Relaxed surfaces of BaTiP2O8 (C2/m)

Miller indices refer to the conventional cell with roughly a = 8.3 Å, b = 5.3 Å, c = 7.8 Å, beta = 94.1°. A slab's termination, or an adsorbate's site, needn't be the most stable one. Unless it was free, the lattice is the bulk crystal's, which may come from another functional.

A (11-2) slab (4 Ba, 32 O, 8 P and 4 Ti atoms), relaxed in r2SCAN:
48
Lattice="4.896 0 0 -1.1319 11.4864 0 0 0 27.4624" pbc="T T F"
O 1.83 5.96 8.18
O 0.943 10.634 8.404
O 3.504 4.089 8.707
O 3.155 1.402 8.842
P 2.188 4.811 9.063
O 1.117 3.699 9.183
P 2.175 0.299 9.366
Ti 4.507 2.585 9.354
Ba 1.631 8.355 9.392
O 0.793 1.038 9.538
O 2.396 5.409 10.504
O 3.961 8.611 10.785
O 1.46 11.307 10.768
O 4.077 2.645 11.154
O 0.897 7.338 11.865
O 0.363 4.634 12.05
P -0.518 7.934 12.088
Ba 0.124 0.085 12.156
Ti 1.927 5.698 12.285
P 4.31 3.513 12.45
O 3.44 6.808 12.527
O 2.948 4.094 12.867
O -0.45 8.979 13.218
O -0.057 2.598 13.52
O 2.186 0.668 13.942
O 1.447 5.773 14.245
O 2.945 10.658 14.595
O 2.453 7.944 14.935
P 1.583 11.239 15.012
Ti 3.966 9.054 15.178
Ba 2.005 3.18 15.306
P 1.515 6.818 15.374
O 0.634 10.118 15.412
O 0.099 7.414 15.598
O 2.948 0.62 16.309
O 4.433 3.445 16.695
O 1.932 6.141 16.677
O 3.496 9.343 16.958
O 1.336 2.228 17.924
Ti 2.517 0.681 18.109
P -0.046 2.967 18.096
Ba 4.262 6.397 18.07
O -0.12 11.053 18.28
P 3.705 9.941 18.399
O 3.869 1.864 18.621
O 2.389 10.663 18.755
O 0.054 4.118 19.058
O -0.833 8.792 19.282

A (001) slab (4 Ba, 32 O, 8 P and 4 Ti atoms), relaxed in r2SCAN:
48
Lattice="5.2053 0 0 0 8.2938 0 0 0 31.2339" pbc="T T F"
Ba 0 8.231 8.291
O 2.603 7.289 8.629
O 0 2.359 8.804
P 0 3.087 10.131
P 2.603 7.467 10.154
O 1.242 3.985 10.282
O 3.963 3.985 10.282
O 1.342 8.29 10.492
O 3.864 8.29 10.492
O 2.603 6.194 10.974
O 0 2.111 11.329
Ti 2.603 4.367 11.56
Ti 0 0.35 11.945
O 2.603 2.591 12.263
O 0 6.81 12.32
O 1.268 4.788 13.013
O 3.937 4.788 13.013
O 1.359 0.672 13.271
O 3.847 0.672 13.271
P 0 5.618 13.291
P 2.603 1.598 13.424
O 0 6.064 14.747
O 2.603 2.195 14.803
Ba 2.603 4.813 15.476
Ba 0 0.499 15.758
O 0 3.118 16.431
O 2.603 7.543 16.487
P 0 3.715 17.81
P 2.603 7.988 17.943
O 1.244 4.641 17.963
O 3.961 4.641 17.963
O 1.334 0.524 18.221
O 3.871 0.524 18.221
O 2.603 6.796 18.914
O 0 2.721 18.97
Ti 2.603 4.963 19.289
Ti 0 0.945 19.674
O 2.603 3.201 19.905
O 0 7.413 20.26
O 1.261 5.317 20.742
O 3.944 5.317 20.742
O 1.361 1.328 20.952
O 3.845 1.328 20.952
P 2.603 2.226 21.103
P 0 6.139 21.08
O 2.603 2.954 22.43
O 0 6.317 22.605
Ba 2.603 5.376 22.943

A (201) slab (6 Ba, 48 O, 12 P and 6 Ti atoms), relaxed in r2SCAN with the first 30 atoms held:
72
Lattice="9.4179 0 0 -2.877 10.0052 0 0 0 26.4069" pbc="T T F"
Ba 6.616 1.902 11.436
O 0.976 2.989 11.378
Ba 5.177 6.905 11.436
O -0.463 7.991 11.378
O 2.838 0.816 11.493
O 1.4 5.819 11.493
O 8.983 1.18 12.781
O 8.238 3.772 12.781
O 7.545 6.182 12.781
O 6.799 8.775 12.781
P 3.162 0.909 12.988
P 1.724 5.912 12.988
O 5.843 4.388 13.119
O 4.404 9.391 13.119
Ti 0.506 2.854 13.203
Ti -0.932 7.856 13.203
O 4.587 1.319 13.288
O 3.149 6.322 13.288
P 7.268 4.798 13.419
P 5.829 9.801 13.419
O 2.192 1.935 13.626
O 1.447 4.527 13.626
O 0.754 6.938 13.626
O 0.008 9.53 13.626
O 7.592 4.891 14.914
O 6.153 9.894 14.914
O 0.036 2.719 15.028
Ba 3.814 3.805 14.971
O -1.402 7.721 15.028
Ba 2.376 8.807 14.971
O 4.785 4.064 7.795
O 3.657 9.173 7.853
Ba 6.175 9.884 8.412
O 1.609 1.847 9.192
P 4.572 4.068 9.246
O 0.775 4.244 9.238
O 0.076 6.857 9.225
O -0.522 9.311 9.195
P 3.179 9.007 9.263
O 4.919 0.033 9.632
O 3.318 4.999 9.637
O 2.658 7.572 9.585
Ti 3.272 0.969 9.738
O 8.661 2.242 9.689
O 4.127 2.581 9.733
Ti 1.696 5.883 9.702
O 7.111 7.699 9.674
P 0.617 2.853 9.874
P -0.821 7.927 9.865
O 5.657 4.44 10.232
O 4.334 9.313 10.242
O 4.658 1.397 16.165
O 3.335 6.27 16.175
P 0.395 2.783 16.541
P -1.043 7.857 16.533
O 1.88 3.011 16.733
Ti 7.296 4.827 16.705
O 4.864 8.129 16.674
O 0.331 8.468 16.718
Ti 5.72 9.741 16.669
O 6.95 0.672 16.775
O 6.333 3.138 16.822
O 5.674 5.711 16.77
P 5.812 1.703 17.144
O 0.096 1.399 17.212
O -0.502 3.853 17.182
O -1.201 6.466 17.169
P 4.419 6.642 17.161
O -2.036 8.863 17.215
Ba 2.816 0.826 17.995
O 5.335 1.536 18.553
O 4.206 6.646 18.612
